Relaxed crystal structures

Ba4PbO5 (I4), relaxed in r2SCANh:
{"group": "I4", "cell": {"a": 8.572, "c": 5.583}, "sites": [["Ba", "8c", 0.1034, 0.298, 0], ["Pb", "2a", 0, 0, 0.4963], ["O", "2a", 0, 0, 0.1139], ["O", "8c", 0.0972, 0.3017, 0.4966]]}

PbSO3 (P21/m), relaxed in r2SCANh:
{"group": "P2_1/m", "cell": {"a": 4.505, "b": 5.336, "c": 6.699, "beta": 114.46}, "sites": [["Pb", "2e", 0.3649, 0.25, 0.722], ["S", "2e", 0.0854, 0.25, 0.1739], ["O", "2e", 0.3942, 0.25, 0.1334], ["O", "4f", 0.1259, 0.025, 0.3254]]}

PbMg(CO3)2 (R32), relaxed in r2SCANh:
{"group": "R32", "cell": {"a": 4.919, "c": 16.669}, "sites": [["Pb", "3a", 0, 0, 0], ["Mg", "3b", 0, 0, 0.5], ["C", "6c", 0, 0, 0.242], ["O", "18f", 0.2059, -0.0861, 0.2436]]}

PbMg(CO3)2 (R-3), relaxed in r2SCANh:
{"group": "R-3", "cell": {"a": 4.926, "c": 16.517}, "sites": [["Pb", "3a", 0, 0, 0], ["Mg", "3b", 0, 0, 0.5], ["C", "6c", 0, 0, 0.2389], ["O", "18f", 0.222, -0.064, 0.2404]]}

PbGeTeO6 (P312), relaxed in r2SCANh:
{"group": "P312", "cell": {"a": 5.08, "c": 5.482}, "sites": [["Pb", "1a", 0, 0, 0], ["Ge", "1d", "1/3", "2/3", 0.5], ["Te", "1f", "2/3", "1/3", 0.5], ["O", "6l", 0.3798, -0.0038, 0.3054]]}

PbS2O7 (C2), relaxed in r2SCANh:
{"group": "C2", "cell": {"a": 8.864, "b": 5.59, "c": 7.021, "beta": 112.45}, "sites": [["Pb", "2b", 0, 0.425, 0.5], ["S", "4c", 0.0997, -0.0794, 0.2154], ["O", "2a", 0, 0.0579, 0], ["O", "4c", -0.0164, -0.2385, 0.2475], ["O", "4c", 0.149, 0.1212, 0.3579], ["O", "4c", 0.2376, -0.1958, 0.1942]]}

PbS2O6 (R-3), relaxed in r2SCANh:
{"group": "R-3", "cell": {"a": 5.601, "c": 17.202}, "sites": [["Pb", "3a", 0, 0, 0], ["S", "6c", 0, 0, 0.4375], ["O", "18f", 0.2549, 0.0075, 0.4164]]}

PbSO4 (I-42m), relaxed in r2SCANh:
{"group": "I-42m", "cell": {"a": 5.171, "c": 6.598}, "sites": [["Pb", "2b", 0, 0, 0.5], ["S", "2a", 0, 0, 0], ["O", "8i", 0.1631, 0.1631, 0.1325]]}

PbS2O7 (C2/c), relaxed in r2SCANh:
{"group": "C2/c", "cell": {"a": 10.443, "b": 5.74, "c": 14.282, "beta": 120.68}, "sites": [["Pb", "4a", 0, 0, 0.5], ["S", "8f", 0.0815, 0.4681, 0.367], ["O", "4e", 0, 0.6009, 0.25], ["O", "8f", -0.0125, 0.2725, 0.3554], ["O", "8f", 0.0853, 0.6502, 0.4377], ["O", "8f", 0.2263, 0.401, 0.3863]]}

PbS2O7 (C2/c), relaxed in r2SCANh:
{"group": "C2/c", "cell": {"a": 7.458, "b": 12.929, "c": 6.894, "beta": 87.62}, "sites": [["Pb", "4e", 0, -0.1032, 0.25], ["S", "8f", -0.1887, 0.1662, 0.2524], ["O", "4e", 0, 0.2305, 0.25], ["O", "8f", -0.1673, 0.0837, 0.3926], ["O", "8f", -0.3167, 0.2438, 0.3129], ["O", "8f", -0.207, 0.1291, 0.0571]]}
